Relaxed structures: In0.25Ga0.75As/In0.3125Al0.4375Ga0.25P on In0.25Ga0.75As(001)

Each layer is strained to the substrate's lattice, and an alloy is one quasirandom cell.

Bulk In0.3125Al0.4375Ga0.25P, strained in its (001) plane (7 Al, 4 Ga, 5 In and 16 P atoms), relaxed in r2SCAN+rVV10:
32
Lattice="8.1459 0 0 0 8.1459 0 0 0 10.8072" pbc="T T T"
Al 0.003 4.1 0.673
Al 4.071 4.104 0.675
Ga 0.002 8.109 0.674
Al 4.07 8.113 0.678
P 2.037 4.181 1.908
P 2.047 8.04 1.941
P 6.095 0 2
P 6.109 4.07 1.968
In 2.055 2.053 3.301
Al 6.093 2.053 3.305
Ga 2.048 6.093 3.289
Al 6.094 6.091 3.289
P 0.009 6.107 4.527
P 8.046 2.036 4.638
P 4.059 6.011 4.613
P 4.173 2.137 4.725
In 0.005 4.108 6.083
Al 4.07 4.107 6.078
In 0.008 8.11 6.078
In 4.068 8.113 6.073
P 2.132 4.073 7.518
P 6.008 4.189 7.456
P 6.11 8.041 7.545
P 2.04 0.002 7.6
Ga 2.053 2.05 8.872
In 6.093 2.059 8.864
Ga 2.055 6.097 8.862
Al 6.094 6.096 8.854
P 8.135 6.092 10.137
P 0.097 2.045 10.244
P 4.087 6.109 10.167
P 3.974 2.037 10.278

A superlattice of the two layers (12 Al, 24 As, 23 Ga, 13 In and 24 P atoms), relaxed in r2SCAN:
96
Lattice="8.1459 0 0 0 8.1459 0 0 0 33.4993" pbc="T T T"
Ga 4.135 4.085 0.655
Ga 8.084 4.09 0.651
Ga 4.148 8.133 0.67
In 8.084 8.133 0.663
As 2.034 4.072 1.938
As 2.137 0.004 2.024
As 6.11 4.085 2.165
As 6.023 8.141 2.255
In 2.051 2.061 3.584
Ga 6.092 2.058 3.62
In 2.052 6.087 3.578
Ga 6.093 6.093 3.607
As 4.156 2.047 5.123
As 8.062 2.038 5.099
As 4.171 6.097 5.096
As 8.049 6.109 5.071
Ga 4.117 4.088 6.485
Ga 8.097 4.089 6.482
Ga 4.12 8.128 6.49
Ga 8.099 8.129 6.484
As 2.047 4.157 7.798
As 2.037 8.056 7.823
As 6.11 0 7.949
As 6.095 4.072 7.924
In 2.059 2.048 9.325
Ga 6.094 2.052 9.328
Ga 2.057 6.089 9.304
Ga 6.098 6.093 9.322
As 8.14 6.021 10.676
As 4.183 2.034 10.846
As 8.043 2.128 10.765
As 4.092 6.107 10.758
Ga 4.121 4.089 12.205
Ga 8.092 4.094 12.196
Ga 4.134 8.126 12.208
In 8.098 8.125 12.21
As 2.029 4.074 13.5
As 2.14 -0.001 13.585
As 6.109 4.089 13.698
As 6.02 8.135 13.78
In 2.049 2.058 15.142
In 2.051 6.088 15.144
Ga 6.088 6.098 15.146
Ga 6.087 2.052 15.15
As 8.048 2.032 16.639
As 8.036 6.109 16.618
As 4.162 2.051 16.671
As 4.177 6.093 16.65
Al 4.123 4.085 18.035
Al 8.084 4.085 18.01
Al 4.118 8.13 18.014
Ga 8.081 8.129 18.032
P 2.027 4.16 19.197
P 2.044 8.059 19.231
P 6.078 0.003 19.412
P 6.109 4.069 19.384
In 2.05 2.052 20.64
Ga 2.044 6.091 20.59
Al 6.088 2.053 20.703
Al 6.09 6.093 20.681
P 0.025 6.108 21.877
P 8.056 2.036 22.005
P 4.035 6.01 21.965
P 4.153 2.138 22.093
In 0.013 4.112 23.445
Al 4.058 4.11 23.44
In 0.017 8.105 23.439
In 4.057 8.109 23.434
P 6.005 4.192 24.814
P 2.132 4.074 24.886
P 6.11 8.04 24.902
P 2.038 0.003 24.969
Ga 2.054 2.05 26.241
In 6.093 2.06 26.229
Ga 2.055 6.098 26.224
Al 6.092 6.098 26.219
P 4.082 6.115 27.534
P 8.139 6.086 27.501
P 0.101 2.051 27.615
P 3.97 2.031 27.65
Al 4.062 4.108 28.843
Ga 0.014 8.105 28.84
Al 0.015 4.105 28.864
Al 4.063 8.109 28.871
P 6.094 4.075 30.123
P 2.055 4.188 30.117
P 2.032 8.033 30.148
P 6.117 8.143 30.157
Al 6.101 2.055 31.441
Al 6.103 6.091 31.443
In 2.058 2.051 31.506
Ga 2.052 6.093 31.525
P 8.114 6.015 32.744
P 8.021 2.137 32.808
P 4.117 6.112 32.819
P 4.21 2.032 32.886
